Relaxed structures: amorphous Si8As7Se76.5Te8.5

A learned potential made each cell by melting and quenching, and set its density. DFT then relaxed only the atoms.

A cell of the glass (As6Se61Si6Te7), relaxed in r2SCAN-D3:
80
Lattice="13.7018 0 0 0 13.7018 0 0 0 13.7018" pbc="T T T"
Se 6.531 2.181 0.068
Se 12.57 2.458 0.441
Se 3.273 6.847 0.627
Te 11.755 4.878 0.804
Se 6.216 0.051 1.004
Se 2.18 13.473 1.365
Se 7.458 5.284 1.997
As 3.075 8.735 2.155
Se 13.265 11.119 2.197
Se 9.712 12.192 2.223
As 6.849 2.964 2.321
Se 0.012 13.36 2.316
Se 7.05 9.331 2.411
Se 9.03 1.954 2.595
Se 0.87 8.081 2.814
As 3.315 1.215 2.931
Te 3.828 4.677 2.946
As 7.851 13.622 2.895
Se 1.822 3.1 3.01
Se 12.689 5.236 3.12
Se 10.627 8.799 3.144
Si 8.91 10.344 3.278
Se 4.828 11.779 3.615
Se 0.461 9.964 4.131
Se 4.139 8.034 4.24
Si 5.646 9.714 4.176
Se 12.017 1.994 4.713
Se 9.639 7.383 4.71
Te 11.016 4.386 4.854
Se 2.511 0.48 5.083
Te 5.338 3.855 5.089
Se 8.452 11.052 5.419
Si 3.998 12.541 5.59
Se 11.679 12.53 5.97
Se 6.79 9.533 6.12
Se 1.355 5.415 6.155
Se 8.848 0.732 6.445
Se 0.201 12.253 6.665
As 11.244 1.042 6.765
Se 8.411 3 6.8
Se 5.058 5.591 6.916
Se 10.316 8.304 6.859
Se 2.944 10.987 6.851
Te 0.709 7.785 6.997
Se 5.56 13.187 7.138
Si 2.989 4.975 7.708
Se 9.724 6.429 8.053
Se 2.828 2.759 8.191
Se 2.895 8.176 8.192
Se 11.709 5.129 8.337
Se 13.265 10.819 8.526
Se 4.485 11.693 8.66
Se 8.81 3.269 9.117
Se 7.816 11.094 9.462
Se 2.721 6.246 9.599
Se 10.183 13.571 9.919
Se 1.275 10.557 10.034
Se 13.455 1.463 10.25
Se 7.056 2.294 10.273
Si 3.558 2.927 10.357
Se 13.031 7.685 10.538
Se 9.881 11.278 10.535
Se 5.522 4.088 10.559
Se 12.165 5.414 10.636
Se 6.393 12.507 10.621
Se 3.45 0.774 11.041
Si 11.85 0.389 11.407
Te 5.904 8.743 11.555
Se 2.089 3.899 11.814
Se 9.635 7.542 11.802
Se 1.074 12.091 11.901
As 1.367 1.587 12.102
Se 8.892 5.17 12.152
Se 5.167 10.991 12.184
Se 12.537 12.137 12.474
Te 2.338 8.465 12.608
Se 13.481 8.204 12.763
Se 10.688 1.569 12.98
Se 8.103 8.665 13.021
Se 6.974 5.372 13.378

A cell of the glass (As6Se62Si6Te7), relaxed in r2SCAN-D3:
81
Lattice="13.7596 0 0 0 13.7596 0 0 0 13.7596" pbc="T T T"
Se 11.477 6.2 0.257
Se 7.227 7.085 0.294
Si 13.314 7.559 0.294
Se 6.189 10.763 0.326
Te 5.328 0.408 0.686
Se 10.469 2.324 0.947
Se 1.404 4.243 1.121
Se 13.667 12.848 1.348
Se 7.854 11.49 1.783
Se 4.671 2.297 2.238
Se 11.528 12.186 2.196
Si 11.616 6.674 2.514
Se 13.692 7.635 2.554
Se 6.553 3.658 2.845
Te 8.967 1.352 2.856
Se 9.897 8.128 2.913
Se 0.894 2.909 3.044
Se 5.567 5.841 3.116
Se 3.994 12.03 3.652
Se 11.407 4.899 3.903
Se 7.22 10.703 3.919
Se 3.452 8.493 4.123
Se 10.958 1.398 4.372
As 0.028 4.706 4.384
Se 11.57 12.839 4.393
As 6.141 12.759 4.528
Se 2.576 13.694 4.531
Se 0.358 10.64 4.604
As 2.916 6.389 5.2
Te 6.514 6.7 5.28
Se 9.701 7.841 5.267
Si 1.944 9.333 5.598
Si 1.441 12.206 5.887
Se 13.463 3.183 6.214
Se 8.318 2.273 6.439
Se 10.197 9.782 6.419
Te 5.755 2.261 6.466
Se 1.167 7.414 6.537
Se 2.04 3.063 6.707
Se 4.614 6.213 6.932
Se 6.344 12.196 6.863
Se 2.823 10.858 7.071
Se 0.105 13.563 7.189
Se 9.417 4.085 7.431
Se 12.172 9.175 7.62
Se 5.166 0.252 7.874
Se 7.183 8.98 8.076
Se 11.801 6.945 8.218
Se 8.001 6.779 8.341
Te 9.573 13.276 8.587
Se 4.979 8.841 8.907
Se 2.033 3.095 9.043
Se 11.278 1.365 9.075
Se 0.147 12.585 9.32
As 9.82 3.185 9.682
Se 2.758 5.225 9.731
Se 1.682 9.36 10.042
Te 10.602 11.281 10.124
Se 11.842 4.401 10.21
Se 5.028 4.879 10.206
Se 5.194 10.893 10.198
Se 2.247 13.172 10.287
Se 8.714 6.42 10.547
As 11.147 6.704 10.524
Se 6.963 0.864 10.82
Si 3.007 11.057 10.836
Se 4.765 0.839 12.026
Si 1.313 9.129 12.279
Se 8.536 0.885 12.442
Se 13.044 1.86 12.508
Se 5.084 4.375 12.497
As 7.156 9.006 12.629
Se 9.759 11.59 12.564
Se 1.446 6.935 12.935
Se 13.207 13.295 12.905
Te 1.67 2.601 13.002
Se 9.489 9.324 13.049
Se 12.95 9.561 13.022
Se 2.8 10.641 13.097
Se 8.934 3.173 13.239
Se 5.003 6.427 13.609

A cell of the glass (As6Se62Si7Te6), relaxed in r2SCAN-D3:
81
Lattice="13.738 0 0 0 13.738 0 0 0 13.738" pbc="T T T"
Te 2.198 8.258 0.257
Se 5.153 3.584 0.418
Te 8.901 11.685 0.5
Se 0.867 2.015 0.555
Se 8.729 2.141 0.853
Si 1.909 13.729 1.028
As 7.586 7.115 1.269
Se 10.884 10.413 1.482
Se 5.835 13.467 1.527
Se 7.225 3.704 1.682
Se 0.38 12.185 1.783
Se 7.181 9.42 1.971
Se 13.257 5.148 2.138
Se 3.99 4.006 2.377
As 12.489 0.08 2.502
Se 2.566 7.52 2.669
Te 3.694 0.507 2.753
Se 4.522 6.261 2.986
Se 12.19 6.95 3.2
Se 13.451 8.932 3.315
Se 9.47 5.009 3.634
Se 8.726 9.52 3.76
Se 0.272 1.027 4.097
Se 11.344 12.436 4.186
Se 8.758 1.377 4.852
Se 12.267 2.274 5.106
As 8.17 6.367 5.144
Te 2.879 10.13 5.384
Se 5.428 12.689 5.355
Si 10.776 0.485 5.452
As 9.516 3.513 5.611
Se 0.53 9.033 5.558
Te 3.751 3.331 5.719
Se 7.396 9.643 5.705
Se 7.455 11.872 6.338
Se 7.404 4.409 6.359
Se 10.222 6.877 6.428
Se 2.725 1.123 6.572
Se 2.433 5.017 7.018
Se 5.44 7.193 6.968
Si 4.589 13.727 7.22
Se 4.11 9.252 7.326
Se 11.698 10.239 7.28
Se 10.846 13.502 7.644
Se 6.266 1.25 8.146
Se 12.5 4.539 8.137
Se 10.563 2.024 8.375
Se 13.443 6.644 8.355
Se 9.463 7.502 8.523
Se 0.152 9.91 8.497
Se 9.937 9.886 8.646
Se 0.413 3.007 8.864
Se 3.976 12.435 9.016
Si 5.009 6.526 9.102
Se 3.27 5.043 9.222
Se 13.734 13.681 9.809
Si 5.734 13.608 9.881
Te 8.839 2.039 10.299
Se 6.686 5.488 10.271
Se 4.758 8.411 10.418
Se 12.576 7.081 10.514
Se 7.407 12.181 10.533
Se 13.524 9.293 10.671
As 13.227 2.053 10.857
Si 6.497 7.408 11.508
Se 9.585 4.064 11.563
Se 5.386 1.252 11.688
Se 8.441 8.614 11.652
As 11.395 11.698 11.723
Se 13.701 12.366 11.729
Se 1.544 2.457 12.083
Se 5.982 11.347 12.22
Se 1.653 6.011 13.012
Se 2.89 12.555 13.085
Si 5.056 13.258 13.136
Se 11.807 9.75 13.167
Se 9.297 7.171 13.3
Se 10.611 13.336 13.265
Se 10.502 3.339 13.617
Se 13.125 5.643 13.574
Se 5.66 7.23 13.611

A cell of the glass (As6Se62Si6Te7), relaxed in r2SCAN-D3:
81
Lattice="13.7596 0 0 0 13.7596 0 0 0 13.7596" pbc="T T T"
Se 2.071 11.426 0.31
Se 0.053 3.823 0.36
Se 4.836 6.913 0.414
Se 8.41 4.032 0.805
Se 3.289 5.335 1.252
Se 5.189 0.963 1.475
As 12.151 5.11 1.534
Se 6.238 12.624 1.654
Se 2.861 0.725 1.818
Se 4.636 8.671 1.938
Te 10.228 0.093 2.032
Te 12.909 13.572 2.209
Se 13.757 6.626 2.516
Se 6.885 3.74 2.551
Se 13.725 2.154 3.244
Se 4.403 4.718 3.246
Se 7.949 9.642 3.212
Se 11.831 3.475 3.319
Se 6.374 7.961 3.41
Se 1.384 9.837 3.752
Se 12.472 7.339 4.365
Se 4.093 12.128 4.428
Se 9.627 0.264 4.485
Se 2.082 4.452 4.481
Se 1.742 11.949 4.673
Se 7.41 11.034 5.096
Te 8.381 3.617 5.158
Se 2.276 8.212 5.152
As 9.696 11.743 5.294
Se 8.475 6.179 5.392
Se 5.231 3.522 5.882
Se 2.931 2.945 6.01
Te 0.343 6.817 6.215
Se 6.468 0.172 6.439
Se 12.885 0.228 6.422
Se 4.359 12.91 6.64
Se 11.453 3.778 6.725
Se 7.136 6.602 7.249
Se 9.314 2.997 7.533
Se 9.94 8.771 7.53
Se 4.3 9.482 7.517
Se 9.484 12.582 7.542
Se 3.54 6.16 7.696
Si 11.728 12.729 7.954
Te 6.089 2.066 8.1
Se 12.844 10.743 8.108
Si 13.361 1.241 8.403
Se 13.149 3.542 8.35
Se 6.142 10.445 8.618
As 8.946 6.95 8.814
Se 1.703 0.535 8.944
Si 11.158 9.638 9.214
Te 2.693 4.235 9.263
As 3.853 7.907 9.307
Se 11.821 0.293 9.8
Se 1.492 8.102 9.816
Se 7.324 0.697 10.206
Se 9.967 3.561 10.376
Se 7.513 8.078 10.388
Se 4.972 11.526 10.37
Se 11.895 7.976 10.618
Se 6.656 4.477 10.708
Se 10.107 10.957 10.767
As 1.885 1.696 11.052
Si 7.967 2.618 11.094
Se 3.245 5.408 11.438
Se 3.776 0.507 11.96
Se 13.032 4.345 11.984
Se 1.74 8.572 12.096
Si 11.076 9.434 12.195
As 0.76 10.774 12.157
Se 5.002 4.142 12.381
Te 8.366 6.746 12.388
Se 5.553 10.464 12.379
Se 11.054 3.09 12.458
Se 0.328 0.635 12.617
Se 8.075 2.02 13.296
Se 7.133 11.913 13.361
Si 2.257 13.633 13.535
Se 12.632 10.304 13.618
Se 9.613 8.586 13.72

A cell of the glass (As4Se60Si7Te7), relaxed in r2SCAN-D3:
78
Lattice="13.5939 0 0 0 13.5939 0 0 0 13.5939" pbc="T T T"
Te 9.321 13.457 0.012
Se 9.057 10.953 0.116
Se 1.611 5.243 0.17
Si 10.436 6.353 0.203
Se 1.103 10.366 0.886
Se 12.147 7.432 1.275
Te 4.237 0.122 1.52
Se 11.211 0.565 1.501
Se 9.1 5.097 1.544
Se 7.208 10.286 1.51
As 7.231 6.647 1.808
Se 6.392 1.34 2.033
Se 8.125 8.646 2.885
Se 0.663 11.481 2.922
Se 3.69 7.766 3.109
Se 9.819 1.503 3.221
Se 11.955 11.228 3.328
Se 4.359 12.133 3.634
Se 6.588 5.401 3.776
Se 0.552 5.376 3.868
Se 11.269 3.014 4.187
Se 6.255 1.527 4.361
Se 0.724 0.898 4.64
Si 2.205 6.806 4.551
Se 10.937 7.597 4.616
Se 6.39 12.757 4.566
Si 5.117 6.899 4.695
Se 9.288 10.701 5.053
Se 2.63 2.093 5.234
Si 12.938 6.746 5.275
As 11.533 9.877 5.304
Se 0.885 8.414 5.488
Se 12.417 1.726 5.787
Se 3.622 5.75 5.99
Se 6.138 8.509 5.952
Se 9.385 12.76 6.266
Se 3.836 0.758 6.802
Te 0.664 11.901 7.029
Se 12.283 5.613 7.131
Se 8.278 5.811 7.244
Se 0.657 4.279 7.525
Se 9.302 2.388 7.687
Se 5.794 3.693 7.655
As 6.392 7.15 7.944
Te 7.506 12.635 7.916
Se 9.716 8.964 8.201
Si 7.882 3.96 8.528
Se 0.343 0.266 8.596
Se 4.225 2.144 8.617
Se 2.217 8.698 8.553
Se 0.369 10.095 8.811
Se 11.233 2.763 8.986
Se 7.6 8.857 9.179
Se 4.13 9.667 9.493
Se 11.042 7.679 9.655
Se 10.953 12.793 9.864
Te 1.009 4.116 9.981
Se 2.134 13.469 10.119
Se 8.761 12.124 10.167
Se 3.208 5.409 10.33
Se 5.35 12.704 10.637
Se 8.369 4.123 10.746
Se 10.954 1.367 10.834
Se 6.454 0.964 11.453
Te 6.474 5.656 11.527
Se 10.879 8.917 11.613
Se 0.598 7.852 11.677
As 3.59 9.94 11.826
Si 2.446 6.598 12.111
Se 1.09 0.145 12.2
Se 4.522 2.273 12.167
Se 5.777 10.899 12.177
Se 11.663 5.034 12.388
Se 9.078 7.787 12.645
Te 13.331 11.665 12.774
Se 4.219 7.836 12.894
Si 13.303 6.396 13.211
Se 5.604 4.005 13.271

A cell of the glass (As6Se61Si6Te7), relaxed in r2SCAN-D3:
80
Lattice="13.7018 0 0 0 13.7018 0 0 0 13.7018" pbc="T T T"
Se 1.519 2.311 0.093
Se 11.374 2.723 0.338
Se 10.143 8.151 0.278
Se 6.107 1.69 0.461
As 7.494 3.645 0.722
Se 3.49 10.055 0.751
Se 5.525 5.012 0.955
Si 8.621 11.426 0.997
As 3.72 12.359 1.518
Se 9.326 13.536 1.537
Se 2.178 5.789 1.565
Se 11.67 4.594 1.831
Se 6.558 6.936 1.766
As 0.284 7.262 2.014
Si 1.396 1.409 2.202
Se 1.463 12.829 2.261
Se 11.833 10.877 2.735
Se 8.015 10.174 2.769
Se 8.389 3.392 2.968
Se 13.059 1.392 3.235
Se 1.326 9.091 3.232
Se 3.034 2.486 3.375
Se 10.487 7.417 3.433
Si 2.284 4.659 3.54
Si 10.1 9.653 3.605
Si 12.498 3.548 3.685
Se 4.699 11.948 3.709
Te 6.846 1.95 4.367
Se 13.192 9.878 4.457
Se 0.32 4.925 4.71
Se 3.932 5.662 4.731
Se 7.255 7.516 5.084
Se 10.826 3.192 5.233
As 2.803 12.21 5.189
Se 9.496 12.368 5.673
Se 10.767 7.089 5.79
Se 9.997 10.036 5.872
Se 8.678 5.992 6.138
Se 7.163 12.522 6.227
Se 12.578 0.095 6.447
As 4.161 3.94 6.428
Se 4.168 0.06 6.506
Se 6.529 3.336 6.467
Se 5.751 8.653 6.454
Se 2.992 10.175 6.532
Se 12.274 2.366 6.904
Se 13.543 8.884 7.666
Te 6.718 10.604 7.827
Se 1.233 10.903 7.917
Se 1.107 4.035 7.99
Se 11.206 12.814 8.047
Se 4.45 5.37 8.339
Se 2.185 6.077 8.421
Se 11.932 6.078 8.74
Te 3.464 13.18 8.894
Se 11.859 9.68 9.074
Te 8.901 8.862 9.327
Te 9.1 4.57 9.462
Se 13.112 13.178 9.567
Se 3.386 1.775 9.945
Se 1.205 2.709 9.924
Te 7.279 1.027 9.997
Se 6.705 7.749 10.043
Se 6.885 3.505 10.255
Se 11.306 7.599 10.316
Se 3.194 8.403 10.928
Se 1.865 10.307 11.157
Se 12.581 11.909 11.443
Se 9.057 0.735 11.788
Se 10.009 5.084 11.768
Se 5.381 8.841 11.757
Se 11.998 3.814 12.108
Se 0.997 0.397 12.573
Se 12.415 13.58 13.11
Te 7.784 7.511 13.256
Se 0.403 8.071 13.427
Se 10.224 10.44 13.377
As 1.269 10.303 13.531
Se 6.738 11.905 13.477
Si 7.764 0.251 13.597
